Relaxed crystal structures

VCoB3 (Cmcm), relaxed in PBE:
{"group": "Cmcm", "cell": {"a": 3.305, "b": 16.524, "c": 3.103}, "sites": [["V", "4c", 0, 0.4273, 0.25], ["Co", "4c", 0, 0.2567, 0.25], ["B", "4c", 0, 0.0255, 0.25], ["B", "4c", 0, 0.1293, 0.25], ["B", "4c", 0, 0.8239, 0.25]]}

MoCo2B4 (Immm), relaxed in PBE:
{"group": "Immm", "cell": {"a": 3.065, "b": 12.434, "c": 3.025}, "sites": [["Mo", "2d", 0.5, 0, 0.5], ["Co", "4h", 0, 0.3146, 0.5], ["B", "4g", 0, 0.0747, 0], ["B", "4h", 0, 0.1516, 0.5]]}

VCoB8 (P2/m), relaxed in PBE:
{"group": "P2/m", "cell": {"a": 4.674, "b": 2.96, "c": 5.407, "beta": 90.2}, "sites": [["V", "1a", 0, 0, 0], ["Co", "1h", 0.5, 0.5, 0.5], ["B", "2m", 0.1588, 0, 0.628], ["B", "2m", 0.2431, 0, 0.3177], ["B", "2n", 0.6556, 0.5, 0.8738], ["B", "2n", 0.7359, 0.5, 0.1905]]}

VCoB8 (P21212), relaxed in PBE:
{"group": "P2_12_12", "cell": {"a": 4.749, "b": 5.436, "c": 5.794}, "sites": [["V", "2a", 0, 0, 0.138], ["Co", "2a", 0, 0, 0.6036], ["B", "4c", 0.1456, 0.382, 0.6274], ["B", "4c", 0.1488, 0.3729, 0.124], ["B", "4c", 0.2339, 0.6914, 0.6267], ["B", "4c", 0.2393, 0.6851, 0.1259]]}

V2CoB5 (Cmcm), relaxed in PBE:
{"group": "Cmcm", "cell": {"a": 3.017, "b": 27.834, "c": 2.984}, "sites": [["V", "4c", 0, 0.4538, 0.25], ["V", "4c", 0, 0.6396, 0.25], ["Co", "4c", 0, 0.2789, 0.25], ["B", "4c", 0, 0.0156, 0.25], ["B", "4c", 0, 0.078, 0.25], ["B", "4c", 0, 0.8908, 0.25], ["B", "4c", 0, 0.8284, 0.25], ["B", "4c", 0, 0.2056, 0.25]]}

V2CoB6 (P6/mmm), relaxed in PBE:
{"group": "P6/mmm", "cell": {"a": 3, "c": 8.826}, "sites": [["Co", "1a", 0, 0, 0], ["V", "2e", 0, 0, 0.3287], ["B", "4h", "1/3", "2/3", 0.1594], ["B", "2d", "1/3", "2/3", 0.5]]}

FeCoB4 (P21/m), relaxed in PBE:
{"group": "P2_1/m", "cell": {"a": 4.838, "b": 4.813, "c": 3.733, "beta": 89.73}, "sites": [["Fe", "2e", 0.9741, 0.25, 0.6234], ["Co", "2e", 0.4704, 0.25, 0.875], ["B", "4f", 0.3352, 0.0696, 0.3924], ["B", "4f", 0.8409, 0.0702, 0.1075]]}

V2CoB6 (R-3m), relaxed in PBE:
{"group": "R-3m", "cell": {"a": 5.158, "c": 9.144}, "sites": [["Co", "3a", 0, 0, 0], ["V", "6c", 0, 0, 0.3371], ["B", "18g", 0.3367, 0, 0.5]]}

V2CoB6 (R-3m), no spin, relaxed in PBE:
{"group": "R-3m", "cell": {"a": 5.156, "c": 9.129}, "sites": [["Co", "3a", 0, 0, 0], ["V", "6c", 0, 0, 0.3373], ["B", "18g", 0.337, 0, 0.5]]}

V5Co2B12 (Immm), relaxed in PBE:
{"group": "Immm", "cell": {"a": 3.018, "b": 33.03, "c": 2.985}, "sites": [["V", "2d", 0.5, 0, 0.5], ["V", "4h", 0, 0.4217, 0.5], ["V", "4g", 0, 0.3431, 0], ["Co", "4h", 0, 0.2744, 0.5], ["B", "4g", 0, 0.0262, 0], ["B", "4h", 0, 0.0525, 0.5], ["B", "4h", 0, 0.105, 0.5], ["B", "4g", 0, 0.1313, 0], ["B", "4g", 0, 0.1839, 0], ["B", "4h", 0, 0.2126, 0.5]]}
